Relaxed structures from a DFT study of interstitial C near the interface of SiO2 on the polar faces of 4H-SiC

They can include metastable forms and reference structures, such as a clean host or a free molecule. Learned potentials proposed many of the starting structures, and made any amorphous part.

A periodic cell (C92H8O63Si120, charge -2), relaxed in r2SCAN:
283
Lattice="11.0972 0 0 -0.4268 11.089 0 -0.8096 0.6209 25.9901" pbc="T T T"
C 4.118 4.667 0.535
C 4.974 1.675 0.633
C 3.174 7.627 0.62
C 0.991 5.309 0.704
C 6.247 6.882 0.673
C 8.332 9.072 0.718
C 2.378 10.567 0.736
C 10.915 0.142 0.769
C 7.999 1.038 0.763
C 1.944 2.408 0.755
C 10.042 3.062 0.798
C 7.086 3.895 0.804
C 0.214 8.315 0.832
C 5.345 9.834 0.761
C 9.216 6.066 0.876
Si 2.808 5.851 1.142
Si 3.691 2.962 1.21
Si 4.907 8.08 1.237
Si 6.628 2.195 1.34
Si 5.773 5.147 1.255
Si 1.948 8.827 1.334
Si 7.065 10.331 1.272
Si 4.082 11.072 1.325
Si 1.531 0.683 1.354
Si 0.645 3.591 1.364
Si 8.767 4.322 1.426
Si -0.183 6.6 1.429
Si 7.897 7.35 1.362
Si 10.03 9.532 1.383
Si 9.675 1.376 1.5
C 2.767 5.854 3.135
C 6.624 2.162 3.244
C 3.65 2.91 3.175
C 5.767 5.131 3.198
C 4.906 8.079 3.179
C 1.931 8.823 3.241
C 7.058 10.321 3.201
C 4.068 11.051 3.229
C 1.509 0.683 3.254
C 9.633 1.398 3.342
C 0.649 3.621 3.261
C 8.765 4.36 3.298
C -0.192 6.584 3.296
C 7.911 7.34 3.252
C 10.032 9.543 3.272
Si 3.221 1.196 3.843
Si 5.337 3.408 3.828
Si 2.373 4.138 3.811
Si 4.475 6.353 3.795
Si 1.527 7.085 3.843
Si 6.607 8.578 3.82
Si 3.64 9.315 3.833
Si 6.194 0.442 3.851
Si 0.246 1.907 3.909
Si 8.323 2.64 3.894
Si 10.476 4.855 3.889
Si 7.461 5.61 3.852
Si 9.613 7.821 3.885
Si 0.653 10.044 3.873
Si 8.75 10.762 3.896
C 5.334 3.393 5.748
C 2.361 4.135 5.741
C 4.472 6.356 5.725
C 6.605 8.576 5.737
C 6.187 0.428 5.758
C 3.205 1.181 5.763
C 0.222 1.909 5.797
C 8.316 2.64 5.783
C 10.465 4.861 5.779
C 7.463 5.609 5.756
C 1.511 7.087 5.754
C 9.606 7.821 5.778
C 3.629 9.314 5.752
C 0.64 10.045 5.78
C 8.741 10.766 5.787
Si 1.502 0.681 6.397
Si 9.598 1.406 6.383
Si 6.601 2.149 6.373
Si 3.632 2.903 6.377
Si 0.66 3.64 6.377
Si 8.745 4.373 6.369
Si 5.746 5.125 6.352
Si 2.781 5.856 6.372
Si -0.197 6.591 6.369
Si 7.881 7.341 6.357
Si 4.899 8.077 6.359
Si 1.927 8.811 6.377
Si 10.03 9.545 6.394
Si 7.029 10.288 6.388
Si 4.053 11.034 6.38
C 5.735 5.125 8.249
C 7.871 7.346 8.244
C 1.489 0.683 8.298
C 9.587 1.404 8.265
C 6.59 2.139 8.267
C 3.623 2.898 8.291
C 0.653 3.639 8.266
C 8.74 4.37 8.258
C 2.769 5.854 8.285
C -0.204 6.594 8.255
C 4.895 8.076 8.269
C 1.917 8.81 8.282
C 10.021 9.549 8.289
C 7.023 10.292 8.292
C 4.044 11.032 8.291
Si 6.999 3.871 8.839
Si 9.169 6.127 8.829
Si 7.881 0.93 8.914
Si 4.89 1.663 8.938
Si 1.919 2.413 8.924
Si 10.047 3.119 8.852
Si 4.041 4.621 8.916
Si 1.061 5.359 8.909
Si 6.171 6.844 8.887
Si 3.196 7.578 8.914
Si 0.207 8.314 8.9
Si 8.304 9.059 8.903
Si 5.315 9.795 8.919
Si 2.339 10.535 8.913
Si -0.655 11.279 8.908
C 10.049 3.107 10.72
C 6.982 3.86 10.698
C 9.16 6.131 10.684
C 7.876 0.935 10.834
C 1.907 2.421 10.838
C 4.036 4.621 10.834
C 1.05 5.355 10.827
C 6.164 6.842 10.793
C 3.19 7.579 10.828
C 0.192 8.308 10.798
C 8.293 9.058 10.805
C 5.307 9.795 10.831
C 2.324 10.536 10.808
C -0.669 11.286 10.807
C 4.878 1.661 10.877
Si 8.729 4.366 11.111
Si 1.47 0.687 11.414
Si 5.768 5.104 11.398
Si -0.261 6.574 11.403
Si 7.879 7.311 11.394
Si 1.894 8.812 11.423
Si 10.01 9.555 11.402
Si 7.016 10.292 11.445
Si 9.584 1.437 11.457
Si 6.602 2.175 11.459
Si 3.598 2.912 11.506
Si 0.601 3.633 11.459
Si 2.76 5.855 11.459
Si 4.897 8.071 11.467
Si 4.016 11.008 11.481
C 8.727 4.349 12.838
C 1.465 0.687 13.274
C 5.804 5.091 13.284
C -0.297 6.545 13.31
C 7.889 7.282 13.294
C 1.865 8.808 13.301
C 10.004 9.57 13.275
C 7.006 10.291 13.337
C 9.573 1.463 13.441
C 6.607 2.185 13.402
C 0.552 3.635 13.413
C 2.769 5.869 13.369
C 4.904 8.064 13.415
C 4.001 10.988 13.403
C 3.569 2.93 13.478
Si 7.625 5.449 13.812
Si 8.344 2.889 13.897
Si 10.185 4.803 13.862
Si 4.537 6.309 13.934
Si 1.408 7.085 13.905
Si 9.583 7.827 13.86
Si 0.604 10.057 13.895
Si 8.715 10.789 13.939
Si 6.145 0.433 13.974
Si 3.148 1.154 13.975
Si 0.214 1.885 13.999
Si 5.334 3.423 13.977
Si 6.645 8.537 13.967
Si 3.54 9.224 14.044
Si 2.227 4.207 14.054
C 8.711 4.419 15.163
H 1.244 7.165 15.35
O 9.515 7.962 15.493
O 0.645 10.224 15.542
O 5.977 0.413 15.586
O 2.934 1.027 15.607
O 5.484 3.638 15.61
O 4.751 6.172 15.566
O 6.959 8.573 15.601
O 8.711 10.53 15.572
O 0.415 1.676 15.661
O 1.939 4.495 15.665
O 3.301 8.941 15.662
Si 8.454 9.02 16.139
Si 1.504 0.554 16.24
H 8.69 4.459 16.249
Si 5.13 4.92 16.537
Si 6.124 0.75 17.148
H 10.341 1.801 17.068
Si 2.335 5.132 17.116
O 2.394 6.75 17.102
Si 3.023 8.249 17.124
O 7.362 1.777 17.263
O 3.815 4.556 17.403
O 4.795 1.476 17.74
O 6.194 5.304 17.679
O 8.688 8.968 17.706
O 4.468 8.188 17.826
O 1.177 11.509 17.84
O 9.928 1.536 17.9
O 5.979 10.416 17.879
O 2.021 9.112 18.053
Si 8.511 2.135 18.345
O 1.429 4.59 18.334
O 8.589 3.757 18.478
O 8.833 6.464 18.628
Si 5.496 9.085 18.679
Si 8.306 7.972 18.921
O 6.7 8.077 19.044
Si 1.414 10.319 18.956
Si 4.457 2.223 19.152
O 2.9 2.624 19.286
Si 5.784 5.046 19.274
O 5.405 3.485 19.406
Si 8.593 5.068 19.438
O -0.007 9.986 19.627
O 8.061 1.383 19.701
Si 1.767 3.709 19.683
H 4.724 5.931 19.743
O 4.793 9.574 20.03
O 0.398 2.965 20.135
O 7.14 5.242 20.13
O 8.979 8.542 20.248
O 2.434 10.658 20.182
O 4.877 1.163 20.279
O 9.711 4.856 20.56
Si 3.979 10.777 20.726
Si 10.017 9.649 20.799
O 2.255 4.636 20.924
Si 8.566 1.113 21.217
Si -0.657 3.569 21.235
O 9.18 10.959 21.24
O 9.365 2.451 21.646
O 0.94 6.64 21.943
O -0.34 8.967 22.045
O 7.267 0.862 22.139
Si 1.491 5.144 22.305
O 4.417 10.739 22.273
O 0.189 4.143 22.466
Si -0.002 7.599 22.839
Si 5.585 11.529 23.103
O 9.753 6.732 23.177
O 2.226 5.006 23.691
O 5.314 1.666 23.845
C 3.389 7.256 23.905
O 4.523 8.239 23.995
O 8.771 4.411 24.089
O 2.781 1.515 24.333
O 9.839 2.078 24.319
O 4.212 3.875 24.257
O 0.648 8.024 24.251
O 7.053 8.258 24.298
O 2.376 9.941 24.317
O 8.787 10.473 24.333
O 6.199 10.632 24.285
O 0.1 11.299 24.324
Si 3.713 5.498 24.43
O 5.488 5.889 24.395
Si 9.517 5.821 24.485
Si 4.136 2.367 24.712
Si 2.216 8.327 24.679
Si 5.69 7.441 24.764
Si 7.422 9.736 24.842
Si 10.168 0.594 24.892
Si 1.627 11.254 24.862
Si 8.82 3.11 25.061
O -0.149 5.628 25.276
O 7.512 2.089 25.351
O 8.49 6.633 25.426
H 1.066 3.054 25.647
H 6.294 4.538 25.697
H -0.608 8.886 25.728
H 4.51 10.46 25.658

A periodic cell (C92H8O63Si120), relaxed in r2SCAN:
283
Lattice="11.0972 0 0 -0.4268 11.089 0 -0.8096 0.6209 25.9901" pbc="T T T"
C 4.052 4.589 0.514
C 4.928 1.598 0.643
C 6.161 6.831 0.632
C 3.156 7.584 0.579
C 7.967 0.997 0.744
C 1.893 2.342 0.747
C 0.96 5.262 0.691
C 8.281 9.015 0.693
C 10.861 0.088 0.765
C 10.012 3.019 0.785
C 7.038 3.848 0.77
C 9.179 6.025 0.827
C 0.176 8.265 0.827
C 5.301 9.788 0.751
C 2.321 10.515 0.813
Si 2.742 5.814 1.142
Si 3.626 2.859 1.235
Si 6.597 2.136 1.341
Si 5.738 5.097 1.265
Si 7.855 7.3 1.328
Si 4.869 8.049 1.267
Si 7.035 10.289 1.269
Si 1.467 0.629 1.382
Si 0.607 3.544 1.368
Si 8.738 4.28 1.4
Si -0.228 6.55 1.427
Si 1.89 8.78 1.387
Si 9.982 9.482 1.384
Si 4.034 11.009 1.368
Si 9.637 1.333 1.501
C 2.743 5.815 3.107
C 6.594 2.122 3.229
C 3.619 2.867 3.159
C 5.729 5.088 3.172
C 7.871 7.294 3.215
C 4.875 8.042 3.173
C 7.029 10.284 3.186
C 4.04 11.006 3.243
C 1.469 0.643 3.263
C 9.603 1.362 3.334
C 0.62 3.581 3.251
C 8.733 4.324 3.267
C -0.223 6.54 3.283
C 1.903 8.768 3.255
C 9.997 9.499 3.262
Si 5.31 3.363 3.831
Si 2.34 4.099 3.812
Si 7.436 5.57 3.843
Si 4.445 6.316 3.799
Si 6.585 8.543 3.819
Si 6.171 0.403 3.861
Si 3.185 1.15 3.857
Si 0.211 1.871 3.92
Si 8.297 2.604 3.891
Si 10.444 4.815 3.887
Si 1.493 7.037 3.856
Si 9.579 7.778 3.879
Si 3.612 9.275 3.859
Si 0.616 10.003 3.886
Si 8.723 10.726 3.899
C 5.312 3.363 5.734
C 2.342 4.106 5.727
C 7.44 5.578 5.736
C 4.451 6.325 5.712
C 1.491 7.05 5.748
C 6.586 8.545 5.723
C 6.169 0.399 5.752
C 3.184 1.153 5.758
C 0.2 1.879 5.794
C 8.295 2.612 5.77
C 10.442 4.829 5.766
C 9.582 7.787 5.763
C 3.609 9.282 5.754
C 0.62 10.011 5.777
C 8.721 10.736 5.779
Si 1.481 0.652 6.405
Si 9.577 1.378 6.388
Si 6.583 2.121 6.377
Si 3.612 2.876 6.382
Si 0.639 3.611 6.381
Si 8.725 4.344 6.369
Si 5.727 5.095 6.353
Si 2.762 5.825 6.378
Si -0.219 6.559 6.371
Si 7.861 7.31 6.357
Si 4.883 8.047 6.366
Si 1.907 8.778 6.388
Si 10.008 9.513 6.399
Si 7.012 10.259 6.393
Si 4.037 11.007 6.389
C 8.729 4.35 8.247
C 5.724 5.103 8.239
C -0.215 6.573 8.247
C 7.86 7.324 8.234
C 1.478 0.661 8.293
C 9.575 1.383 8.259
C 6.578 2.119 8.259
C 3.612 2.877 8.283
C 0.643 3.62 8.259
C 2.759 5.832 8.278
C 4.885 8.054 8.262
C 1.906 8.788 8.279
C 10.009 9.526 8.282
C 7.012 10.27 8.284
C 4.033 11.011 8.286
Si 6.99 3.852 8.838
Si 9.16 6.108 8.829
Si 7.871 0.91 8.916
Si 4.88 1.645 8.94
Si 1.909 2.394 8.927
Si 10.037 3.1 8.853
Si 4.032 4.601 8.918
Si 1.051 5.339 8.913
Si 6.162 6.824 8.888
Si 3.187 7.558 8.917
Si 0.196 8.293 8.904
Si 8.294 9.038 8.905
Si 5.306 9.776 8.922
Si 2.33 10.515 8.919
Si -0.666 11.258 8.911
C 10.049 3.097 10.714
C 6.982 3.85 10.689
C 9.159 6.121 10.678
C 7.875 0.923 10.826
C 1.905 2.41 10.835
C 4.035 4.609 10.827
C 1.048 5.343 10.823
C 6.163 6.83 10.786
C 3.189 7.568 10.824
C 0.191 8.295 10.795
C 8.292 9.046 10.801
C 5.306 9.784 10.826
C 2.324 10.524 10.807
C -0.67 11.274 10.802
C 4.877 1.651 10.87
Si 8.729 4.356 11.109
Si 1.47 0.676 11.417
Si 5.768 5.094 11.395
Si -0.261 6.563 11.406
Si 7.878 7.301 11.396
Si 1.894 8.8 11.428
Si 10.011 9.544 11.404
Si 7.016 10.282 11.445
Si 9.584 1.428 11.456
Si 6.603 2.167 11.455
Si 3.598 2.903 11.508
Si 0.602 3.623 11.464
Si 2.761 5.845 11.461
Si 4.898 8.062 11.467
Si 4.019 11 11.485
C 8.736 4.347 12.833
C 1.473 0.684 13.275
C 5.811 5.089 13.275
C -0.29 6.542 13.309
C 7.895 7.279 13.293
C 1.874 8.805 13.304
C 10.013 9.566 13.274
C 7.015 10.29 13.334
C 9.581 1.462 13.432
C 6.616 2.188 13.387
C 0.563 3.634 13.42
C 2.779 5.867 13.367
C 4.914 8.065 13.409
C 4.017 10.99 13.407
C 3.58 2.929 13.474
Si 7.632 5.446 13.808
Si 8.352 2.887 13.89
Si 10.191 4.801 13.863
Si 4.55 6.311 13.927
Si 1.417 7.081 13.908
Si 9.59 7.824 13.861
Si 0.613 10.054 13.901
Si 8.725 10.79 13.931
Si 6.165 0.443 13.972
Si 3.16 1.155 13.974
Si 0.221 1.882 14.001
Si 5.345 3.424 13.974
Si 6.656 8.537 13.971
Si 3.554 9.229 14.041
Si 2.244 4.206 14.058
C 8.714 4.415 15.158
H 1.257 7.156 15.355
O 9.527 7.966 15.491
O 0.665 10.227 15.549
O 6.049 0.482 15.588
O 2.953 1.038 15.606
O 5.512 3.65 15.606
O 4.791 6.191 15.556
O 6.979 8.586 15.604
O 8.728 10.546 15.564
O 0.422 1.675 15.663
O 1.992 4.507 15.676
O 3.33 8.975 15.662
Si 8.477 9.037 16.134
Si 1.524 0.563 16.236
H 8.693 4.457 16.244
Si 5.192 4.946 16.527
Si 6.216 0.806 17.149
H 10.395 1.784 17.113
Si 2.405 5.175 17.107
O 2.457 6.791 17.099
Si 3.076 8.294 17.129
O 7.439 1.85 17.314
O 3.884 4.604 17.416
O 6.285 5.342 17.644
O 8.749 9.013 17.7
O 1.638 0.455 17.84
O 4.877 1.514 17.752
O 4.524 8.258 17.826
O 6.092 10.463 17.857
O 10.001 1.573 17.971
O 2.073 9.148 18.073
O 1.503 4.652 18.345
Si 8.595 2.221 18.383
O 8.737 3.843 18.502
O 8.96 6.547 18.691
Si 5.578 9.144 18.657
Si 8.372 8.043 18.93
O 6.763 8.111 19.033
Si 1.483 10.371 18.957
Si 4.565 2.298 19.143
Si 5.9 5.114 19.247
O 3.01 2.703 19.309
O 5.518 3.554 19.393
Si 8.718 5.141 19.474
Si 1.893 3.798 19.681
H 4.844 6.003 19.718
O 0.081 10.043 19.681
O 8.137 1.55 19.785
O 4.901 9.687 20.003
O 7.247 5.298 20.129
O 0.553 3.066 20.225
O 2.52 10.74 20.167
O 4.974 1.263 20.3
O 9.004 8.668 20.261
O 9.826 4.938 20.628
Si 4.066 10.868 20.687
Si 10.058 9.754 20.806
O 2.411 4.78 20.9
Si 8.681 1.253 21.271
Si -0.502 3.679 21.304
O 9.266 11.079 21.275
O 9.532 2.557 21.733
O 0.996 6.804 21.841
O -0.365 9.061 22.102
O 7.392 0.992 22.231
Si 1.634 5.359 22.21
O 4.784 7.943 22.28
O 4.485 10.845 22.257
O 0.41 4.3 22.519
Si -0.002 7.66 22.784
O 9.816 6.717 23.149
Si 5.67 11.599 23.084
C 4.359 8.119 23.391
O 2.532 5.645 23.538
O 3.134 8.622 23.575
O 5.399 1.722 23.891
O 8.794 4.393 24.087
O 3.706 3.554 24.206
O 0.713 7.988 24.204
O 6.158 10.564 24.231
O 2.945 1.026 24.317
O 9.818 2.025 24.314
O 6.892 8.161 24.322
O 8.739 10.389 24.329
O 0.05 11.259 24.346
O 5.062 5.845 24.376
Si 9.56 5.803 24.453
Si 3.608 5.097 24.628
Si 4.089 2.092 24.749
Si 5.487 7.409 24.736
Si 2.02 8.758 24.774
Si 7.362 9.657 24.822
Si 9.676 11.622 24.891
Si 8.816 3.074 25.05
Si 1.527 11.003 24.96
O 7.513 2.043 25.342
O -0.109 5.59 25.251
O 8.549 6.66 25.379
H 1.004 2.96 25.64
H 4.477 10.442 25.646
H 6.283 4.448 25.667
H -0.658 8.843 25.724

A periodic cell (C92H8O63Si120), relaxed in r2SCAN:
283
Lattice="11.0972 0 0 -0.4268 11.089 0 -0.8096 0.6209 25.9901" pbc="T T T"
C 4.058 4.617 0.518
C 3.162 7.59 0.612
C 7.965 1.02 0.738
C 4.932 1.627 0.655
C 0.963 5.28 0.71
C 6.173 6.86 0.671
C 8.286 9.024 0.69
C 10.86 0.103 0.762
C 1.891 2.367 0.757
C 10.012 3.036 0.787
C 7.038 3.874 0.769
C 9.183 6.047 0.828
C 0.181 8.277 0.805
C 5.306 9.804 0.767
C 2.325 10.541 0.759
Si 3.627 2.884 1.244
Si 2.745 5.827 1.173
Si 6.601 2.161 1.345
Si 5.745 5.122 1.278
Si 7.862 7.317 1.347
Si 4.877 8.069 1.299
Si 1.897 8.799 1.341
Si 7.038 10.305 1.266
Si 1.467 0.647 1.378
Si 0.605 3.562 1.378
Si 8.739 4.301 1.398
Si -0.224 6.57 1.43
Si 9.988 9.492 1.376
Si 4.038 11.029 1.36
Si 9.636 1.35 1.497
C 2.746 5.828 3.124
C 6.597 2.139 3.232
C 3.62 2.886 3.166
C 5.731 5.103 3.182
C 7.877 7.31 3.229
C 4.877 8.058 3.194
C 1.906 8.791 3.228
C 7.034 10.298 3.186
C 4.037 11.023 3.237
C 1.472 0.656 3.258
C 9.603 1.375 3.331
C 0.619 3.596 3.258
C 8.735 4.341 3.266
C -0.22 6.558 3.285
C 10.001 9.511 3.257
Si 5.312 3.378 3.837
Si 2.339 4.112 3.822
Si 7.438 5.585 3.85
Si 4.448 6.33 3.812
Si 6.589 8.559 3.828
Si 6.172 0.417 3.858
Si 3.187 1.166 3.856
Si 0.212 1.883 3.919
Si 8.299 2.62 3.892
Si 10.445 4.832 3.89
Si 1.496 7.059 3.85
Si 9.583 7.794 3.885
Si 3.608 9.293 3.857
Si 0.62 10.015 3.878
Si 8.726 10.739 3.897
C 5.312 3.374 5.739
C 2.341 4.116 5.733
C 7.44 5.588 5.742
C 4.452 6.335 5.72
C 1.492 7.065 5.746
C 6.587 8.556 5.73
C 6.169 0.409 5.751
C 3.184 1.164 5.758
C 0.2 1.888 5.793
C 8.296 2.622 5.771
C 10.442 4.84 5.769
C 9.583 7.799 5.767
C 3.607 9.294 5.753
C 0.621 10.021 5.772
C 8.722 10.746 5.777
Si 1.48 0.66 6.404
Si 9.577 1.387 6.388
Si 6.584 2.13 6.378
Si 3.612 2.885 6.386
Si 0.638 3.62 6.383
Si 8.726 4.354 6.373
Si 5.728 5.104 6.358
Si 2.761 5.836 6.381
Si -0.218 6.57 6.372
Si 7.862 7.32 6.361
Si 4.882 8.058 6.368
Si 1.907 8.79 6.388
Si 10.009 9.523 6.399
Si 7.013 10.269 6.394
Si 4.036 11.017 6.389
C 8.727 4.355 8.25
C 5.723 5.109 8.243
C -0.216 6.578 8.248
C 7.859 7.329 8.237
C 1.476 0.667 8.293
C 9.574 1.388 8.259
C 6.577 2.124 8.26
C 3.611 2.882 8.285
C 0.641 3.625 8.261
C 2.756 5.838 8.28
C 4.883 8.06 8.264
C 1.904 8.793 8.279
C 10.008 9.532 8.283
C 7.011 10.276 8.286
C 4.032 11.017 8.286
Si 6.989 3.856 8.841
Si 9.159 6.112 8.831
Si 7.87 0.915 8.918
Si 4.879 1.649 8.941
Si 1.907 2.398 8.928
Si 10.035 3.104 8.855
Si 4.03 4.606 8.92
Si 1.049 5.344 8.914
Si 6.16 6.829 8.891
Si 3.185 7.563 8.919
Si 0.195 8.298 8.905
Si 8.293 9.043 8.906
Si 5.305 9.781 8.923
Si 2.328 10.52 8.918
Si -0.667 11.263 8.912
C 10.045 3.096 10.716
C 6.979 3.849 10.692
C 9.156 6.12 10.68
C 7.872 0.923 10.828
C 1.902 2.41 10.835
C 4.032 4.61 10.829
C 1.046 5.344 10.825
C 6.16 6.83 10.789
C 3.187 7.568 10.826
C 0.188 8.296 10.796
C 8.29 9.046 10.801
C 5.303 9.784 10.828
C 2.321 10.524 10.807
C -0.673 11.275 10.803
C 4.874 1.651 10.871
Si 8.726 4.356 11.111
Si 1.466 0.676 11.417
Si 5.765 5.094 11.398
Si -0.264 6.562 11.406
Si 7.875 7.3 11.397
Si 1.891 8.8 11.427
Si 10.008 9.544 11.404
Si 7.014 10.281 11.446
Si 9.581 1.427 11.458
Si 6.6 2.165 11.457
Si 3.595 2.902 11.508
Si 0.598 3.623 11.464
Si 2.758 5.844 11.463
Si 4.895 8.061 11.47
Si 4.016 10.999 11.485
C 8.731 4.342 12.836
C 1.469 0.681 13.274
C 5.807 5.085 13.279
C -0.293 6.538 13.309
C 7.892 7.275 13.294
C 1.87 8.8 13.302
C 10.009 9.562 13.274
C 7.012 10.284 13.334
C 9.577 1.457 13.436
C 6.612 2.181 13.391
C 0.558 3.629 13.419
C 2.775 5.862 13.37
C 4.91 8.059 13.413
C 4.012 10.984 13.407
C 3.575 2.924 13.473
Si 7.628 5.442 13.81
Si 8.348 2.883 13.893
Si 10.187 4.796 13.864
Si 4.546 6.304 13.932
Si 1.413 7.077 13.908
Si 9.587 7.82 13.86
Si 0.609 10.049 13.898
Si 8.721 10.783 13.936
Si 6.16 0.433 13.972
Si 3.155 1.15 13.973
Si 0.217 1.878 14.002
Si 5.34 3.418 13.974
Si 6.652 8.532 13.972
Si 3.548 9.221 14.043
Si 2.238 4.199 14.057
C 8.711 4.411 15.161
H 1.251 7.153 15.354
O 9.525 7.957 15.492
O 0.659 10.219 15.545
O 6.045 0.446 15.587
O 2.947 1.031 15.604
O 5.504 3.636 15.606
O 4.781 6.175 15.563
O 6.975 8.576 15.606
O 8.724 10.533 15.569
O 0.417 1.667 15.664
O 1.981 4.489 15.675
O 3.316 8.953 15.661
Si 8.473 9.023 16.137
Si 1.519 0.554 16.233
H 8.691 4.452 16.247
Si 5.177 4.926 16.532
Si 6.199 0.773 17.149
H 10.383 1.758 17.114
Si 2.388 5.147 17.111
O 2.433 6.762 17.102
Si 3.057 8.263 17.124
O 7.43 1.807 17.313
O 3.869 4.58 17.419
O 4.862 1.498 17.73
O 6.266 5.306 17.658
O 8.738 8.985 17.704
O 1.631 0.434 17.835
O 4.51 8.212 17.814
O 6.051 10.434 17.875
O 9.99 1.542 17.971
O 2.055 9.12 18.065
O 1.49 4.609 18.345
Si 8.581 2.18 18.386
O 8.711 3.802 18.508
O 8.938 6.508 18.692
Si 5.555 9.097 18.656
Si 8.362 8.008 18.931
Si 1.46 10.342 18.948
O 6.752 8.078 19.031
Si 4.544 2.25 19.137
O 2.985 2.642 19.301
Si 5.874 5.07 19.256
O 5.484 3.513 19.412
Si 8.693 5.103 19.477
Si 1.871 3.739 19.676
H 4.823 5.963 19.731
O 0.047 10.03 19.66
O 8.122 1.498 19.782
O 4.863 9.593 20.013
O 7.222 5.258 20.136
O 0.521 3.02 20.213
O 2.494 10.695 20.163
O 4.966 1.187 20.266
O 8.999 8.623 20.266
O 9.798 4.896 20.632
Si 4.043 10.801 20.677
Si 10.048 9.72 20.804
O 2.404 4.699 20.903
Si 8.648 1.205 21.276
Si -0.531 3.631 21.298
O 9.231 11.027 21.291
O 9.502 2.51 21.732
O 1.004 6.735 21.808
O -0.326 9.033 22.078
O 7.348 0.965 22.229
Si 1.619 5.286 22.204
O 4.472 10.781 22.238
O 0.382 4.245 22.512
O 3.93 8.129 22.593
Si 0.061 7.639 22.761
Si 5.629 11.544 23.082
O 9.856 6.746 23.168
O 2.489 5.532 23.554
C 3.908 8.1 23.809
O 5.291 1.589 23.918
O 8.799 4.425 24.096
O 0.867 7.956 24.134
O 4.057 3.688 24.215
O 9.809 2.041 24.321
O 5.046 5.983 24.349
O 6.847 8.195 24.269
O 8.728 10.402 24.321
O 6.154 10.57 24.254
O 0.023 11.23 24.334
O 2.67 1.522 24.354
O 2.378 10.043 24.354
Si 9.563 5.836 24.465
Si 3.646 5.162 24.633
Si 2.278 8.463 24.735
Si 4.086 2.199 24.768
Si 5.444 7.521 24.779
Si 7.36 9.666 24.82
Si 1.522 11.282 24.907
Si 9.662 11.633 24.888
Si 8.809 3.099 25.05
O 7.484 2.087 25.331
O -0.11 5.625 25.269
O 8.545 6.709 25.376
H 1.004 2.999 25.651
H 6.272 4.478 25.665
H -0.648 8.851 25.701
H 4.466 10.45 25.664
